Relaxed structures: Pnma Pd3B(001) on Fm-3m Cu(110)

2 cells of Pd3B(001) on 9 of Cu(110), with [010] along [1-1-4]; the film is strained by −0.5% and −2.2% in the plane and +1.8% along its normal. The learned potential PET-MAD placed the film on the substrate, for up to three pairs of terminations. DFT then relaxed up to 6 Å on each side of the interface, with the rest of the substrate held and the rest of the film rigid, and the same atoms of each slab alone.

The interface (20 B, 90 Cu and 60 Pd atoms), relaxed in r2SCAN+rVV10:
170
Lattice="2.5239 7.1388 0 -10.0957 3.5694 0 0 0 38.4" pbc="T T F"
Cu -3.782 1.783 7.518
Cu -1.258 1.783 7.518
Cu -8.83 5.352 7.518
Cu -6.306 5.352 7.518
Cu -3.782 5.352 7.518
Cu -1.258 5.352 7.518
Cu 1.266 5.352 7.518
Cu -6.306 8.921 7.518
Cu -3.782 8.921 7.518
Cu -10.092 3.568 8.653
Cu -7.568 3.568 8.653
Cu -5.044 3.568 8.653
Cu -2.52 3.568 8.653
Cu 0.004 3.568 8.653
Cu -7.568 7.137 8.653
Cu -5.044 7.137 8.653
Cu -2.52 7.137 8.653
Cu 0.004 7.137 8.653
Cu -3.781 1.785 9.95
Cu -1.257 1.785 9.95
Cu -8.829 5.354 9.95
Cu -6.305 5.354 9.95
Cu -3.781 5.354 9.95
Cu -1.257 5.354 9.95
Cu 1.267 5.354 9.95
Cu -6.305 8.924 9.95
Cu -3.781 8.924 9.95
Cu -10.094 3.569 11.185
Cu -7.57 3.569 11.185
Cu -5.046 3.569 11.185
Cu -2.523 3.569 11.185
Cu 0.001 3.569 11.185
Cu -7.57 7.139 11.185
Cu -5.046 7.139 11.185
Cu -2.523 7.139 11.185
Cu 0.001 7.139 11.185
Cu -3.786 1.785 12.423
Cu -1.262 1.785 12.423
Cu -8.834 5.354 12.423
Cu -6.31 5.354 12.423
Cu -3.786 5.354 12.423
Cu -1.262 5.354 12.423
Cu 1.262 5.354 12.423
Cu -6.31 8.924 12.423
Cu -3.786 8.923 12.423
Cu -7.571 3.569 13.671
Cu -5.037 3.573 13.679
Cu -2.528 3.574 13.708
Cu -0.01 3.572 13.68
Cu -7.574 7.146 13.677
Cu -5.046 7.146 13.688
Cu -2.522 7.135 13.689
Cu -0.003 7.133 13.687
Cu 2.52 7.137 13.693
Cu 1.256 5.343 14.948
Cu -8.842 5.357 14.923
Cu -6.301 5.364 14.907
Cu -6.315 8.932 14.949
Cu -3.777 8.93 14.925
Cu -3.772 1.776 14.955
Cu -1.271 1.781 14.955
Cu -3.789 5.374 14.984
Cu -1.277 5.356 14.958
Cu -7.573 3.587 16.151
Cu -5.016 3.559 16.156
Cu -0.026 3.571 16.174
Cu -7.559 7.128 16.175
Cu -0.002 7.107 16.2
Cu 2.503 7.129 16.209
Cu -5.041 7.192 16.207
Cu -2.522 7.153 16.204
Cu -2.533 3.586 16.252
Cu -8.887 5.374 17.416
Cu -6.222 5.361 17.359
Cu -3.781 8.975 17.435
Cu -3.751 1.77 17.512
Cu -1.299 1.767 17.477
Cu -1.29 5.349 17.5
Cu 1.308 5.259 17.468
Cu -6.323 8.987 17.508
Cu -3.784 5.411 17.571
Cu -0.087 3.524 18.631
Cu -5.104 3.563 18.593
Cu -7.541 3.749 18.587
Cu -7.415 6.909 18.649
Cu 0.123 6.984 18.645
Cu -0.028 0.046 18.708
Cu -2.504 7.23 18.662
Cu -5.025 7.382 18.737
Cu -2.551 3.541 18.771
B -5.652 5.43 19.455
Pd 1.53 4.938 20.09
Pd -9.023 5.415 20.225
Pd -1.167 5.321 20.296
Pd -6.085 9.43 20.267
Pd -3.782 5.942 20.386
Pd -0.997 8.04 20.49
B 0.118 3.688 20.724
Pd -4.106 3.374 20.776
Pd -6.6 4.167 20.923
Pd -3.623 8.584 20.912
Pd -6.273 6.832 21.013
Pd -1.574 2.738 21.184
Pd 1.577 7.242 21.22
B -2.637 4.62 21.724
B -7.734 5.654 21.9
B -5.194 9.306 22.166
B -0.175 7.55 22.315
Pd -2.168 6.691 22.645
Pd 0.76 3.266 22.684
Pd -8.744 3.998 22.749
Pd -7.228 8.663 22.79
Pd -4.451 4.964 22.883
Pd -3.765 2.104 23.03
Pd -4.715 7.647 23.423
Pd -6.273 3.016 23.542
Pd 0.343 5.897 23.495
Pd -1.18 1.323 23.637
Pd -1.834 4.107 23.678
Pd -6.879 5.916 23.751
B 2.27 6.612 24.172
B -2.817 8.258 24.158
B -0.069 3.497 24.73
B -5.095 5.289 24.847
Pd -3.167 6.08 25.247
Pd -0.97 7.786 25.23
Pd -6.012 9.622 25.168
Pd -4.08 3.49 25.345
Pd -9.118 5.274 25.299
Pd -8.237 7.85 25.265
Pd -1.556 2.592 26.041
Pd -6.604 4.377 26.041
Pd -0.646 5.157 26.044
Pd -5.694 6.942 26.044
Pd 1.551 6.951 26.144
Pd -3.497 8.736 26.144
B -2.564 4.392 26.604
B -7.612 6.177 26.604
B -0.216 7.581 27.198
B -5.264 9.365 27.198
Pd -3.736 2.237 27.747
Pd 0.707 3.235 27.674
Pd -8.784 4.022 27.747
Pd -4.341 5.02 27.674
Pd -2.124 6.808 27.745
Pd -7.172 8.593 27.745
Pd -1.205 1.336 28.488
Pd -6.253 3.12 28.488
Pd 0.41 5.919 28.486
Pd -4.638 7.704 28.486
Pd -1.809 4.126 28.603
Pd -6.857 5.91 28.603
B 2.356 6.666 29.095
B -2.692 8.45 29.095
B -0.016 3.489 29.689
B -5.064 5.274 29.689
Pd -0.961 7.841 30.102
Pd -6.009 9.626 30.102
Pd -4.091 3.452 30.273
Pd -9.138 5.237 30.273
Pd -3.164 6.08 30.267
Pd -8.212 7.865 30.267
Pd -1.528 2.542 30.944
Pd -6.576 4.327 30.944
B -2.423 4.344 30.948
Pd -0.596 5.181 30.941
B -7.471 6.129 30.948
Pd -5.644 6.965 30.941
Pd 1.551 6.951 30.944
Pd -3.496 8.736 30.944

The strained slab of Pnma Pd3B(001) alone (20 B and 60 Pd atoms), relaxed in r2SCAN+rVV10:
80
Lattice="2.5239 7.1388 0 -10.0957 3.5694 0 0 0 24" pbc="T T F"
Pd -4.071 3.445 6.721
B 0.089 3.465 6.707
Pd -9.12 5.229 6.72
B -4.959 5.25 6.706
Pd -3.135 6.095 6.722
Pd -8.183 7.879 6.723
Pd -0.979 7.858 6.736
Pd -6.027 9.641 6.736
Pd -1.581 2.577 7.41
Pd -6.628 4.36 7.409
Pd -0.652 5.205 7.413
Pd -5.701 6.988 7.414
Pd 1.555 6.962 7.573
Pd -3.493 8.746 7.573
B -2.572 4.404 7.968
B -7.621 6.186 7.968
B -0.179 7.573 8.583
B -5.227 9.358 8.583
Pd 0.69 3.253 9.052
Pd -4.358 5.037 9.052
Pd -3.753 2.244 9.186
Pd -8.8 4.029 9.186
Pd -2.132 6.829 9.188
Pd -7.18 8.615 9.188
Pd -1.232 1.362 9.922
Pd -6.28 3.146 9.922
Pd 0.384 5.931 9.925
Pd -4.665 7.715 9.924
Pd -1.842 4.147 9.99
Pd -6.89 5.932 9.99
B 2.3 6.702 10.479
B -2.748 8.485 10.479
B -0.07 3.519 11.05
B -5.118 5.304 11.05
Pd -0.975 7.855 11.54
Pd -6.023 9.639 11.54
Pd -4.085 3.504 11.621
Pd -9.133 5.289 11.621
Pd -3.182 6.052 11.621
Pd -8.23 7.837 11.621
Pd -1.565 2.605 12.369
Pd -6.613 4.389 12.369
Pd -0.655 5.17 12.372
Pd -5.703 6.954 12.372
Pd 1.542 6.964 12.472
Pd -3.506 8.748 12.472
B -2.572 4.404 12.931
B -7.62 6.189 12.931
B -0.225 7.593 13.526
B -5.273 9.378 13.526
Pd 0.698 3.247 14.002
Pd -4.349 5.032 14.002
Pd -3.745 2.249 14.075
Pd -8.793 4.034 14.075
Pd -2.133 6.82 14.073
Pd -7.181 8.605 14.073
Pd -1.214 1.348 14.816
Pd -6.262 3.133 14.816
Pd 0.401 5.931 14.814
Pd -4.647 7.716 14.814
Pd -1.818 4.138 14.93
Pd -6.866 5.923 14.93
B 2.347 6.678 15.423
B -2.701 8.463 15.423
B -0.025 3.502 16.017
B -5.073 5.286 16.017
Pd -0.97 7.853 16.429
Pd -6.018 9.638 16.429
Pd -4.099 3.465 16.601
Pd -9.147 5.25 16.601
Pd -3.173 6.092 16.594
Pd -8.221 7.877 16.594
Pd -1.537 2.554 17.271
Pd -6.584 4.339 17.271
B -2.432 4.357 17.276
Pd -0.605 5.193 17.269
B -7.48 6.141 17.276
Pd -5.653 6.978 17.269
Pd 1.543 6.964 17.272
Pd -3.505 8.748 17.272
